Relaxed surfaces of PSY2 (I41/amd)

Miller indices refer to the conventional cell with roughly a = 5.6 Å, c = 11.2 Å. A slab's termination, or an adsorbate's site, needn't be the most stable one. Unless it was free, the lattice is the bulk crystal's, which may come from another functional.

A (100) slab (8 P, 8 S and 16 Y atoms), relaxed in r2SCAN+rVV10:
32
Lattice="5.5827 0 0 0 11.1973 0 0 0 23.6741" pbc="T T F"
P 2.791 2.814 7.542
P 0 11.183 7.542
S 0 5.624 7.585
S 2.791 8.373 7.585
Y 2.791 0.045 7.76
Y 0 2.755 7.76
Y 2.791 5.547 7.82
Y 0 8.449 7.82
S 2.791 0.008 10.428
S 0 2.791 10.428
Y 2.791 2.832 10.449
Y 0 11.165 10.449
Y 0 5.635 10.476
P 2.791 5.593 10.467
P 0 8.404 10.467
Y 2.791 8.362 10.476
Y 2.791 0.036 13.198
Y 0 2.763 13.198
P 2.791 2.805 13.207
S 0 5.607 13.246
Y 2.791 5.566 13.225
Y 0 8.431 13.225
S 2.791 8.39 13.246
P 0 11.191 13.207
Y 2.791 2.851 15.854
Y 0 5.643 15.914
Y 2.791 8.353 15.914
Y 0 11.146 15.854
S 2.791 0.025 16.089
S 0 2.774 16.089
P 2.791 5.584 16.132
P 0 8.413 16.132

A (001) slab (6 P, 6 S and 12 Y atoms), relaxed in r2SCAN+rVV10:
24
Lattice="5.5827 0 0 0 5.5827 0 0 0 29.3846" pbc="T T F"
P 2.791 2.791 7.554
S 0 0 7.654
Y 2.791 0 7.826
Y 0 2.791 7.831
Y 2.791 2.791 10.446
Y 0 0 10.528
P 2.791 0 10.501
S 0 2.791 10.517
Y 2.791 0 13.247
P 0 0 13.301
Y 0 2.791 13.323
S 2.791 2.791 13.289
Y 0 0 16.061
S 2.791 0 16.096
P 0 2.791 16.084
Y 2.791 2.791 16.137
S 0 0 18.868
Y 2.791 0 18.938
Y 0 2.791 18.856
P 2.791 2.791 18.883
Y 0 0 21.553
Y 2.791 2.791 21.559
S 0 2.791 21.73
P 2.791 0 21.831

A (301) slab (12 P, 12 S and 24 Y atoms), relaxed in r2SCAN+rVV10:
48
Lattice="5.5827 0 0 -2.7914 17.0264 0 0 0 25.8554" pbc="T T F"
S 2.791 8.445 7.541
Y 0 8.557 7.773
P 0 11.165 8.007
Y 2.791 11.156 8.212
P 2.791 13.908 8.458
Y 0 13.83 8.683
S 0 16.633 8.985
Y 2.791 16.524 9.212
S 0 2.286 9.461
Y 2.791 2.311 9.71
P 2.791 5.009 9.869
Y 0 5.01 10.129
Y 2.791 7.732 10.284
P 0 7.807 10.335
Y 0 10.567 10.837
S 2.791 10.604 10.822
S 0 13.361 11.305
Y 2.791 13.395 11.324
P 2.791 16.108 11.827
Y 0 16.156 11.842
Y 0 1.804 12.31
P 2.791 1.85 12.313
Y 2.791 4.573 12.743
S 0 4.606 12.777
Y 0 7.403 13.112
S 2.791 7.371 13.078
P 0 10.127 13.542
Y 2.791 10.172 13.545
Y 0 12.847 14.014
P 2.791 12.896 14.029
Y 2.791 15.608 14.531
S 0 15.642 14.551
S 0 1.373 15.033
Y 2.791 1.41 15.019
P 2.791 4.17 15.52
Y 0 4.245 15.571
Y 2.791 6.966 15.726
P 0 6.968 15.987
Y 0 9.665 16.145
S 2.791 9.69 16.395
Y 2.791 12.479 16.644
S 0 12.37 16.87
Y 0 15.173 17.173
P 2.791 15.095 17.398
Y 0 0.821 17.643
P 2.791 0.812 17.849
Y 2.791 3.42 18.082
S 0 3.532 18.314

A (101) slab (6 P, 6 S and 12 Y atoms), relaxed in r2SCAN+rVV10:
24
Lattice="5.5827 0 0 -2.7914 6.2559 0 0 0 29.0395" pbc="T T F"
S 0 1.356 7.59
Y 2.791 1.384 7.852
P 2.791 3.785 8.839
Y 0 3.699 9.042
P 2.791 0.004 10.131
Y 2.791 6.234 10.057
S 0 2.501 11.433
Y 2.791 2.482 11.393
S 2.791 5.033 12.63
Y 0 5.071 12.656
Y 0 1.31 13.928
P 2.791 1.272 13.899
Y 2.791 3.744 15.112
P 0 3.781 15.14
S 0 0.021 16.41
Y 0 6.238 16.383
Y 0 2.571 17.647
S 2.791 2.552 17.607
P 0 5.049 18.908
Y 2.791 5.075 18.983
Y 2.791 1.355 19.997
P 0 1.269 20.201
Y 0 3.67 21.187
S 2.791 3.697 21.45

A (105) slab (10 P, 10 S and 20 Y atoms), relaxed in r2SCAN+rVV10:
40
Lattice="5.5827 0 0 -2.7914 15.0378 0 0 0 25.1727" pbc="T T F"
S 2.791 3.012 7.595
Y 0 2.942 7.83
P 0 9.246 8.058
Y 2.792 9.187 8.332
P 0 0.447 8.622
Y 2.792 0.557 8.862
S 2.791 6.734 9.22
Y 0 6.84 9.376
S 0 13.024 9.75
Y 2.791 13.062 9.906
P 0 4.163 10.179
Y 2.791 4.183 10.216
Y 0 10.424 10.629
P 2.791 10.393 10.722
Y 0 1.585 11.296
S 2.791 1.583 11.311
S 0 7.841 11.866
Y 2.791 7.824 11.856
P 2.791 14.045 12.378
Y -0.001 14.056 12.408
Y 0.001 5.18 12.765
P 2.792 5.191 12.794
S 0 11.395 13.306
Y 2.792 11.412 13.317
S 0 2.616 13.862
Y 2.792 2.613 13.877
Y 0 8.813 14.544
P 2.791 8.843 14.45
Y 0 0.015 14.957
P 2.791 0.036 14.993
Y 2.791 6.174 15.267
S 0 6.213 15.423
Y 0 12.396 15.797
S 2.792 12.502 15.953
Y 0 3.642 16.31
P 2.791 3.752 16.551
Y 2.791 10.05 16.841
P 0 9.991 17.115
Y 2.791 1.256 17.343
S 0 1.186 17.578

A (102) slab (12 P, 12 S and 24 Y atoms), relaxed in r2SCAN+rVV10:
48
Lattice="5.5827 0 0 0 15.8129 0 0 0 27.1596" pbc="T T F"
S 0 4.056 7.615
P 0 15.674 7.584
Y 2.791 4.011 7.878
Y 2.791 15.736 7.87
Y 0 1.959 9.481
P 2.791 1.977 9.611
P 2.791 5.953 9.592
S 2.791 9.918 9.618
S 2.791 13.836 9.655
Y 0 13.996 9.742
Y 0 5.804 9.751
Y 0 9.883 9.845
Y 2.791 7.89 11.532
S 0 0.06 11.624
S 0 3.921 11.62
Y 2.791 3.932 11.608
P 0 7.907 11.592
P 0 11.878 11.567
Y 2.791 11.889 11.608
Y 2.791 0.057 11.661
Y 0 2.02 13.608
P 2.791 2.009 13.593
Y 0 5.971 13.597
S 2.791 5.952 13.577
Y 0 9.876 13.562
S 2.791 9.895 13.583
Y 0 13.827 13.551
P 2.791 13.838 13.566
S 0 11.926 15.54
S 0 15.786 15.536
Y 2.791 15.79 15.498
P 0 3.968 15.593
Y 2.791 3.958 15.552
P 0 7.94 15.568
Y 2.791 7.957 15.628
Y 2.791 11.915 15.551
Y 0 5.964 17.315
Y 0 1.851 17.417
Y 0 10.043 17.409
S 2.791 2.01 17.504
S 2.791 5.929 17.542
P 2.791 13.87 17.548
P 2.791 9.893 17.567
Y 0 13.888 17.678
Y 2.791 0.11 19.289
Y 2.791 11.836 19.282
S 0 11.791 19.544
P 0 0.173 19.576

A (314) slab (14 P, 14 S and 28 Y atoms), relaxed in r2SCAN+rVV10:
56
Lattice="6.8504 0 0 -2.3008 17.0578 0 0 0 27.9458" pbc="T T F"
Y 4.431 14.962 7.875
S 3.425 12.604 8.394
Y 1.032 16.895 8.629
P -0.086 14.529 9.06
Y 2.365 10.28 9.367
P 3.362 16.407 9.799
S 1.238 7.825 9.852
Y -1.24 12.184 10.036
S 2.331 1.139 10.614
P 4.586 9.668 10.571
Y 2.175 13.94 10.598
Y 0.158 5.481 10.847
S 5.827 3.105 11.355
P 1.108 11.526 11.352
Y -1.219 15.834 11.36
Y 3.393 7.365 11.53
Y -0.028 9.115 12.044
Y 4.641 0.673 12.074
P 2.358 4.872 12.091
S 4.516 13.401 12.15
Y 1.224 2.416 12.816
Y 3.379 10.97 12.842
S 1.122 15.246 12.846
P 5.746 6.689 12.854
Y 4.602 4.243 13.549
P 0.008 0.005 13.603
Y 0.026 12.784 13.573
S 2.297 8.536 13.655
P 3.469 1.808 14.343
S -1.12 10.335 14.291
Y 1.151 6.087 14.373
Y 3.424 14.628 14.397
S 0.055 3.625 15.1
Y 4.648 7.901 15.104
P 2.281 12.182 15.092
Y -0.048 16.455 15.13
S 3.511 5.47 15.796
Y 5.687 1.14 15.872
Y 1.204 9.756 15.902
P -1.181 13.999 15.854
Y 4.634 11.506 16.416
Y 2.396 3.037 16.586
P 0.068 7.345 16.594
S 2.2 15.766 16.59
Y 1.018 13.39 17.099
S 1.146 0.675 17.332
Y 5.852 4.931 17.348
P 3.441 9.203 17.375
Y 2.416 6.687 17.91
P 4.665 2.464 18.147
S -0.061 11.046 18.093
Y 5.662 8.591 18.578
P 1.263 4.342 18.886
Y 0.144 1.976 19.317
S 4.602 6.267 19.552
Y 3.596 3.909 20.071
